Relaxed point defects in Pd3Se4Tl2 (Fmmm)

Each is one defect in a periodic cell, named by the atoms that it adds and removes. Nearby atoms may have rearranged, and its site needn't be the most stable one. Unless it was free, the lattice is the bulk crystal's, which may come from another functional.

One interstitial H atom (HPd18Se24Tl12, charge +1), loosely relaxed in r2SCAN+rVV10:
55
Lattice="-9.2358 0 -6.1083 -9.2358 0 6.1083 0 11.3404 0" pbc="T T T"
Se -9.271 3.848 -4.462
Se -9.216 7.494 -4.473
Tl -9.281 0.03 -4.418
Tl -12.256 0.076 -1.666
Se -9.218 1.814 -1.653
Se -15.391 1.863 -1.653
Se -12.292 3.843 -1.662
Tl -15.395 5.394 -1.745
Tl -9.21 5.696 -1.686
Tl -3.106 5.697 -1.686
Se -12.361 7.484 -1.655
Se -9.258 9.498 -1.66
Se -3.076 9.5 -1.658
Se -15.402 9.608 -1.703
Tl -6.165 11.287 -1.657
Se -3.099 1.815 -1.649
Se -6.156 3.853 -1.628
Se -6.162 7.505 -1.648
Pd -15.396 0.039 -0.014
Pd -16.949 2.849 -0.004
Pd -13.841 2.849 -0.001
Pd -10.765 2.82 -0.008
Pd -7.703 2.834 0.005
Pd -4.615 2.837 0.012
Pd -1.551 2.82 -0.007
Pd -12.269 5.667 -0.003
Pd -6.163 5.689 0.01
Pd -0.055 5.666 -0.011
H -15.405 7.59 0.05
Pd -16.88 8.462 -0.015
Pd -13.932 8.46 -0.015
Pd -10.846 8.543 -0.012
Pd -7.717 8.497 0
Pd -4.615 8.498 0.004
Pd -1.496 8.533 -0.013
Pd -9.229 11.328 -0.005
Pd -3.1 11.329 -0.002
Tl -6.159 0.01 1.636
Se -12.283 3.846 1.65
Se -6.164 3.852 1.642
Se -12.36 7.5 1.637
Se -9.28 9.502 1.641
Se -3.056 9.502 1.644
Tl -12.284 0.036 1.692
Se -15.397 1.85 1.66
Se -9.24 1.808 1.654
Se -3.077 1.811 1.657
Tl -15.398 5.366 1.679
Tl -9.212 5.672 1.653
Tl -3.114 5.67 1.655
Se -6.168 7.519 1.666
Se -15.408 9.616 1.666
Tl -9.303 0.081 4.445
Se -9.259 3.84 4.442
Se -9.21 7.486 4.449

One interstitial H atom (HPd18Se24Tl12, charge -1), loosely relaxed in r2SCAN+rVV10:
55
Lattice="-9.2358 0 -6.1083 -9.2358 0 6.1083 0 11.3404 0" pbc="T T T"
Se -9.237 7.492 -4.554
Se -9.13 3.866 -4.524
Tl -9.298 0.149 -4.372
Se -15.366 1.785 -1.772
Se -15.388 9.486 -1.756
Tl -6.265 0.235 -1.669
Se -3.04 1.846 -1.661
Se -6.179 3.823 -1.709
Tl -15.362 5.682 -1.683
Tl -9.135 5.824 -1.715
Se -12.298 7.459 -1.658
Se -6.109 7.506 -1.675
Se -9.183 9.518 -1.703
Se -3.134 9.592 -1.678
Tl -12.277 11.141 -1.695
Se -9.399 1.888 -1.64
Tl -2.967 5.701 -1.597
Se -12.433 3.903 -1.538
Pd -16.829 2.837 -0.058
Pd -7.744 2.833 -0.062
Pd -6.134 5.653 -0.052
Pd -16.939 8.472 -0.107
Pd -1.55 8.522 -0.079
Pd -15.417 11.309 -0.089
Pd -9.264 0.013 -0.039
Pd -3.063 0.048 0.002
Pd -4.615 2.838 -0.045
Pd -1.478 2.854 -0.036
Pd -13.852 8.53 -0.048
Pd -10.762 8.546 -0.033
Pd -7.661 8.508 -0.024
Pd -4.606 8.529 0.012
Pd -10.854 2.882 0.086
Pd -12.324 5.745 0.099
Pd -13.924 3.078 0.275
Tl -6.096 11.018 1.521
Tl -12.427 0.309 1.636
Se -9.238 1.809 1.635
Se -3.048 1.906 1.645
Se -6.18 3.825 1.589
Tl -15.307 5.493 1.623
Tl -9.349 5.576 1.599
Se -6.136 7.442 1.627
Se -15.443 9.507 1.558
Se -9.211 9.541 1.613
Se -3.008 9.538 1.643
Se -15.427 1.696 1.672
Tl -3.086 5.527 1.71
Se -12.308 7.642 1.659
Se -12.173 4.027 1.88
H -7.304 1.382 3.411
Se -9.162 3.811 4.398
Se -9.288 7.469 4.356
Tl -9.254 11.117 4.486
Pd -9.209 5.663 6.025

One interstitial H atom (HPd18Se24Tl12, atomic moments summing to 0.7 μB), loosely relaxed in r2SCAN+rVV10:
55
Lattice="-9.2358 0 -6.1083 -9.2358 0 6.1083 0 11.3404 0" pbc="T T T"
Se -9.128 3.842 -4.539
Se -9.227 7.494 -4.546
Tl -9.273 0.077 -4.386
Se -15.359 1.778 -1.81
Tl -6.251 0.244 -1.675
Se -3.041 1.824 -1.659
Se -6.177 3.825 -1.706
Tl -15.389 5.745 -1.672
Tl -9.18 5.845 -1.729
Se -6.111 7.528 -1.665
Se -15.379 9.495 -1.745
Se -9.194 9.516 -1.695
Se -3.129 9.572 -1.664
Tl -12.279 11.153 -1.689
Se -9.377 1.885 -1.641
Tl -3.019 5.722 -1.592
Se -12.3 7.454 -1.648
Se -12.405 3.89 -1.543
Pd -7.739 2.841 -0.056
Pd -16.817 2.86 -0.085
Pd -6.139 5.66 -0.057
Pd -16.937 8.491 -0.099
Pd -1.545 8.512 -0.067
Pd -15.41 11.329 -0.094
Pd -9.263 0.013 -0.033
Pd -3.052 0.03 0.012
Pd -4.612 2.835 -0.049
Pd -1.471 2.831 -0.04
Pd -13.852 8.526 -0.041
Pd -10.766 8.533 -0.027
Pd -7.672 8.506 -0.015
Pd -4.606 8.522 0.019
Pd -10.841 2.87 0.081
Pd -12.304 5.729 0.101
Pd -13.96 3.105 0.266
Tl -6.084 11.006 1.521
Tl -12.37 0.231 1.648
Se -15.45 1.736 1.649
Se -9.225 1.808 1.641
Se -3.05 1.896 1.639
Se -6.172 3.833 1.581
Tl -9.276 5.571 1.595
Se -6.144 7.441 1.629
Se -15.435 9.535 1.558
Se -9.226 9.536 1.616
Tl -3.05 5.473 1.733
Tl -15.33 5.567 1.654
Se -12.314 7.622 1.664
Se -3.012 9.519 1.653
Se -12.226 3.973 1.83
H -7.326 1.49 3.389
Se -9.181 3.822 4.392
Se -9.276 7.473 4.369
Tl -9.3 11.116 4.48
Pd -9.216 5.661 6.033
